Crystal record: Zr5NiPt2 (P-4m2)

This crystal was modelled from Ti5Pt3 (P-4m2; itself a constructed crystal) by replacing Ti by Zr, then replacing 33.3% of the Pt by Ni in an ordered pattern.

VASP relaxed the cell in r2SCAN, with PBE PAW potentials (Ni, Zr_sv, Pt), a 450 eV cutoff, Gaussian smearing of 0.1 eV. That geometry also served for the hybrid HSE06 (VASP). A copy was also relaxed with PBEsol (VASP) and the machine-learned potential SevenNet-0.

Computing times, on virtual CPUs of a shared AMD EPYC server
Method | k-points | One run
r2SCAN (VASP) | 7×7×7 | not given
r2SCAN (GPAW) | 7×7×7 | 6.5 min on 8 CPUs
PBEsol (VASP) | 7×7×7 | not given
SCAN (VASP) | 7×7×7 | not given
HSE06 (VASP) | 6×6×6 | not given
SevenNet-0 | n/a | under 1 s on 1 CPU
PBEsol+DMFT (w2dynamics) | 6×6×6 | not given
One run is the wall time to compute the 8-atom cell from scratch, at fixed geometry with those k-points, plus any analysis of its bands, orbitals and charges, which differs between methods. HSE06 (VASP) takes its exact exchange from every second k-point along each axis. DMFT's k-points and times are for primitive cells, which can have fewer atoms, and one run covers its bands and all the iterations of its loop.

The properties listed below are for a state with no moment on Ni. HSE06 tends to make a metal's bands too wide and its moments too large, so a GGA is often nearer to measurement. The density of states is a broadened average over interpolated bands, and can be 20% or more from the value at the Fermi level itself.

The crystal is tetragonal (P-4m2). Its primitive cell in extended XYZ format, in Å:
8
Lattice="5.3333 0 0 0 5.3333 0 0 0 5.27" pbc="T T T"
Zr 0 0 0
Zr 1.331 2.667 1.389
Zr 2.667 4.002 3.881
Zr 4.002 2.667 1.389
Zr 2.667 1.331 3.881
Ni 0 0 2.635
Pt 0 2.667 4.069
Pt 2.667 0 1.201

Property | Method and value
Formation energy (eV/atom) | r2SCAN gives −0.580, PBEsol gives −0.563, SevenNet-0 gives −0.481
Volume per atom (Å³) | r2SCAN gives 18.74, PBEsol gives 18.23, SevenNet-0 gives 18.78
Density of states within 0.4 eV of E_F (states/eV per atom) | r2SCAN gives 0.81, HSE06 gives 0.54, PBEsol gives 0.90

It has no band gap in r2SCAN. It has none in HSE06 either. Dynamical mean-field theory (PBEsol+DMFT in w2dynamics; U = 8.5 eV and J = 0.93 eV on Ni d) describes the paramagnet at 600 K. Such results depend on U and J. The paramagnet is a Fermi liquid. It has a mass enhancement of 1.1 and no large unscreened d moment.

At 0 K, SevenNet-0 finds it unstable, with imaginary vibration in a supercell of 64 atoms (down to 26i cm⁻¹).